Relaxed crystal structures

LiIn2AlCl6 (Fm-3m), relaxed in r2SCAN+rVV10:
{"group": "Fm-3m", "cell": {"a": 9.687}, "sites": [["Li", "4a", 0, 0, 0], ["In", "8c", 0.25, 0.25, 0.25], ["Al", "4b", 0.5, 0.5, 0.5], ["Cl", "24e", 0.2603, 0, 0]]}

Li6NBr3 (Fm-3m), relaxed in r2SCAN+rVV10:
{"group": "Fm-3m", "cell": {"a": 8.906}, "sites": [["N", "4a", 0, 0, 0], ["Br", "8c", 0.25, 0.25, 0.25], ["Br", "4b", 0.5, 0.5, 0.5], ["Li", "24e", 0.2119, 0, 0]]}

LiTl2AlCl6 (Fm-3m), relaxed in r2SCAN+rVV10:
{"group": "Fm-3m", "cell": {"a": 9.697}, "sites": [["Li", "4a", 0, 0, 0], ["Tl", "8c", 0.25, 0.25, 0.25], ["Al", "4b", 0.5, 0.5, 0.5], ["Cl", "24e", 0.2604, 0, 0]]}

LiIn2AlCl6 (P-3m1), relaxed in r2SCAN+rVV10:
{"group": "P-3m1", "cell": {"a": 6.803, "c": 5.951}, "sites": [["Al", "1a", 0, 0, 0], ["Li", "1b", 0, 0, 0.5], ["In", "2d", "1/3", "2/3", 0.7985], ["Cl", "6i", 0.1603, 0.8397, 0.2281]]}

LiIn2AlCl6 (Imm2), relaxed in r2SCAN+rVV10:
{"group": "Imm2", "cell": {"a": 7.666, "b": 7.998, "c": 8.891}, "sites": [["Al", "2a", 0, 0, 0], ["Li", "2b", 0, 0.5, 0.9737], ["In", "4d", 0, 0.2414, 0.4433], ["Cl", "4c", 0.2238, 0, 0.146], ["Cl", "4d", 0, 0.2184, 0.8598], ["Cl", "4c", 0.2252, 0, 0.5707]]}
